Relaxed structures: P-3m1 Sb2Te(0001) on Fm-3m NbC(100)

3 cells of Sb2Te(0001) on 5 of NbC(100), with [11-20] along [001]; the film is strained by +3.7% and −0.2% in the plane and −2.5% along its normal. The learned potential PET-MAD placed the film on the substrate, for up to three pairs of terminations. DFT then relaxed up to 6 Å on each side of the interface, with the rest of the substrate held and the rest of the film rigid, and the same atoms of each slab alone.

The interface (30 C, 30 Nb, 18 Sb and 9 Te atoms), relaxed in r2SCAN+rVV10:
87
Lattice="3.1643 3.1643 0 -9.493 6.3287 0 0 0 43.2" pbc="T T F"
C -3.161 3.164 7.243
C 0.004 3.164 7.243
C -9.489 6.329 7.243
C -6.325 6.329 7.243
C -3.161 6.329 7.243
Nb -1.579 1.585 7.46
Nb 1.586 1.585 7.46
Nb -4.743 4.749 7.46
Nb -1.579 4.749 7.46
Nb -4.743 7.913 7.46
C -1.58 1.581 9.524
C -4.745 4.746 9.524
C -1.58 4.746 9.524
C -7.909 7.91 9.524
C -4.745 7.91 9.524
Nb -3.162 3.164 9.58
Nb 0.002 3.164 9.58
Nb -9.491 6.329 9.58
Nb -6.327 6.329 9.58
Nb -3.162 6.329 9.58
C 0 0 11.777
Nb -1.582 1.582 11.777
Nb 1.582 1.582 11.777
C -3.164 3.164 11.777
C 0 3.164 11.777
Nb -4.746 4.747 11.777
Nb -1.582 4.747 11.777
C -6.329 6.329 11.777
C -3.164 6.329 11.777
Nb -4.747 7.911 11.777
Nb -0.001 0.001 14.043
C -1.58 1.576 13.991
C 1.582 1.585 13.988
Nb 0.005 3.16 14.041
C -4.748 4.747 14.008
C -1.58 4.745 14.006
C -4.749 7.914 14.003
Nb -3.16 3.158 14.051
Nb -6.335 6.335 14.053
Nb -3.166 6.33 14.054
Nb -1.595 1.594 16.218
Nb -7.898 7.901 16.211
Nb -4.723 7.887 16.248
C -3.174 3.173 16.275
C -0.005 3.168 16.266
Nb -4.744 4.743 16.275
Nb -1.607 4.769 16.258
C -6.319 6.319 16.289
C -3.164 6.326 16.289
C -6.323 9.489 16.27
Nb -0.002 0.005 18.338
Nb 0.014 3.15 18.34
Nb -3.141 3.136 18.412
Nb -3.175 6.333 18.446
Nb -6.352 6.351 18.406
C -1.559 1.56 18.48
C 1.566 1.605 18.466
C -1.571 4.731 18.535
C -4.758 7.919 18.528
C -4.747 4.741 18.56
Sb -2.431 2.354 21.267
Sb -7.394 7.238 21.29
Sb -3.324 6.399 21.48
Sb 0.206 2.883 22.504
Sb -5.085 8.127 22.942
Sb -4.07 3.982 22.976
Sb -0.582 0.47 25.086
Sb -1.623 4.674 25.101
Sb -5.853 5.729 25.11
Sb -2.342 2.232 26.598
Sb -3.396 6.451 26.598
Sb -7.616 7.505 26.598
Te 0.144 2.911 29.062
Te -4.075 3.965 29.062
Te -5.129 8.184 29.062
Sb -0.566 0.459 30.714
Sb -1.621 4.678 30.714
Sb -5.84 5.733 30.714
Te -2.367 2.258 32.596
Te -3.422 6.477 32.596
Te -7.641 7.532 32.596
Sb 0.071 2.993 34.528
Sb -4.148 4.047 34.528
Sb -5.203 8.266 34.528
Te -0.658 0.549 36.172
Te -1.712 4.768 36.172
Te -5.932 5.823 36.172

The strained slab of P-3m1 Sb2Te(0001) alone (18 Sb and 9 Te atoms), relaxed in r2SCAN+rVV10:
27
Lattice="3.1643 3.1643 0 -9.493 6.3287 0 0 0 28" pbc="T T F"
Sb -2.634 2.608 6.542
Sb -3.689 6.827 6.542
Sb -7.908 7.881 6.541
Sb -0.185 3.323 8.042
Sb -4.405 4.378 8.043
Sb -5.459 8.597 8.042
Sb -0.911 0.888 10.334
Sb -1.966 5.107 10.334
Sb -6.185 6.162 10.335
Sb 1.535 1.605 11.828
Sb -2.684 2.66 11.828
Sb -3.739 6.879 11.828
Te -0.198 3.339 14.292
Te -4.417 4.394 14.292
Te -5.472 8.613 14.292
Sb -0.909 0.887 15.945
Sb -1.964 5.106 15.945
Sb -6.183 6.161 15.945
Te 1.51 1.632 17.826
Te -2.71 2.686 17.826
Te -3.764 6.905 17.826
Sb -0.272 3.421 19.758
Sb -4.491 4.475 19.758
Sb -5.545 8.694 19.758
Te -1 0.977 21.402
Te -2.055 5.196 21.402
Te -6.274 6.251 21.402

The interface (30 C, 30 Nb, 18 Sb and 9 Te atoms), relaxed in r2SCAN+rVV10:
87
Lattice="3.1643 3.1643 0 -9.493 6.3287 0 0 0 43.2" pbc="T T F"
C -3.161 3.164 7.079
C 0.004 3.164 7.079
C -9.489 6.329 7.079
C -6.325 6.329 7.079
C -3.161 6.329 7.079
Nb -1.579 1.585 7.296
Nb 1.586 1.585 7.296
Nb -4.743 4.749 7.296
Nb -1.579 4.749 7.296
Nb -4.743 7.913 7.296
C -1.58 1.581 9.361
Nb -3.162 3.164 9.416
Nb 0.002 3.164 9.416
C -4.745 4.746 9.361
C -1.58 4.746 9.361
Nb -9.491 6.329 9.416
Nb -6.327 6.329 9.416
Nb -3.162 6.329 9.416
C -7.909 7.91 9.361
C -4.745 7.91 9.361
C 0 0 11.613
Nb -1.582 1.582 11.613
Nb 1.582 1.582 11.613
C -3.164 3.164 11.613
C 0 3.164 11.613
Nb -4.746 4.747 11.613
Nb -1.582 4.747 11.613
C -6.329 6.329 11.613
C -3.164 6.329 11.613
Nb -4.747 7.911 11.613
C -1.583 1.583 13.839
C 1.581 1.579 13.835
C -4.749 4.748 13.836
C -1.582 4.748 13.839
C -4.751 7.91 13.83
Nb -3.167 3.167 13.89
Nb 0.002 3.163 13.889
Nb 3.162 3.163 13.886
Nb -6.332 6.327 13.882
Nb -3.168 6.33 13.888
Nb -1.595 1.6 16.088
Nb 1.574 1.581 16.075
C -3.165 3.17 16.121
C -0.001 3.168 16.119
C 3.154 3.166 16.119
Nb -4.749 4.745 16.077
Nb -1.569 4.741 16.089
C -6.335 6.324 16.108
C -3.164 6.324 16.122
Nb -4.755 7.903 16.067
Nb 0.013 3.164 18.248
Nb 3.158 3.157 18.199
Nb -6.345 6.317 18.233
Nb -3.173 6.331 18.201
Nb -3.166 3.187 18.252
C -4.762 4.751 18.334
C -7.913 7.896 18.328
C -4.778 7.889 18.319
C -1.569 1.599 18.353
C -1.568 4.766 18.355
Te 1.084 3.159 21.202
Te -7.049 5.454 21.198
Te -3.063 4.054 21.272
Sb 0.643 0.808 22.901
Sb -0.554 4.863 22.943
Sb -4.801 5.897 22.953
Te -1.319 2.429 24.816
Te -2.304 6.783 24.818
Te -6.565 7.752 24.765
Sb 1.132 3.231 26.751
Sb -3.087 4.286 26.751
Sb -7.306 5.341 26.751
Te 0.421 0.778 28.403
Te -0.634 4.997 28.403
Te -4.853 6.052 28.403
Sb -1.313 2.511 30.868
Sb -2.367 6.73 30.868
Sb -6.586 7.785 30.868
Sb 1.129 3.233 32.34
Sb -3.09 4.288 32.34
Sb -7.309 5.343 32.34
Sb 0.406 0.804 34.621
Sb -0.649 5.024 34.621
Sb -4.868 6.078 34.621
Sb -1.373 2.578 36.103
Sb -2.428 6.797 36.103
Sb -6.647 7.852 36.103

The strained slab of P-3m1 Sb2Te(0001) alone (18 Sb and 9 Te atoms), relaxed in r2SCAN+rVV10:
27
Lattice="3.1643 3.1643 0 -9.493 6.3287 0 0 0 28" pbc="T T F"
Te 1.137 3.179 6.559
Te -3.083 4.234 6.559
Te -7.302 5.289 6.561
Sb 0.429 0.732 8.197
Sb -0.626 4.949 8.194
Sb -4.845 6.004 8.197
Te -1.378 2.526 10.129
Te -2.431 6.743 10.13
Te -6.651 7.799 10.13
Sb 1.05 3.265 12.05
Sb -3.169 4.32 12.05
Sb -7.388 5.374 12.05
Te 0.339 0.811 13.702
Te -0.716 5.031 13.702
Te -4.935 6.085 13.702
Sb -1.395 2.544 16.167
Sb -2.45 6.763 16.167
Sb -6.669 7.818 16.167
Sb 1.047 3.266 17.639
Sb -3.172 4.321 17.639
Sb -7.391 5.376 17.639
Sb 0.324 0.838 19.92
Sb -0.731 5.057 19.92
Sb -4.95 6.112 19.92
Sb -1.455 2.612 21.403
Sb -2.51 6.831 21.403
Sb -6.729 7.886 21.403
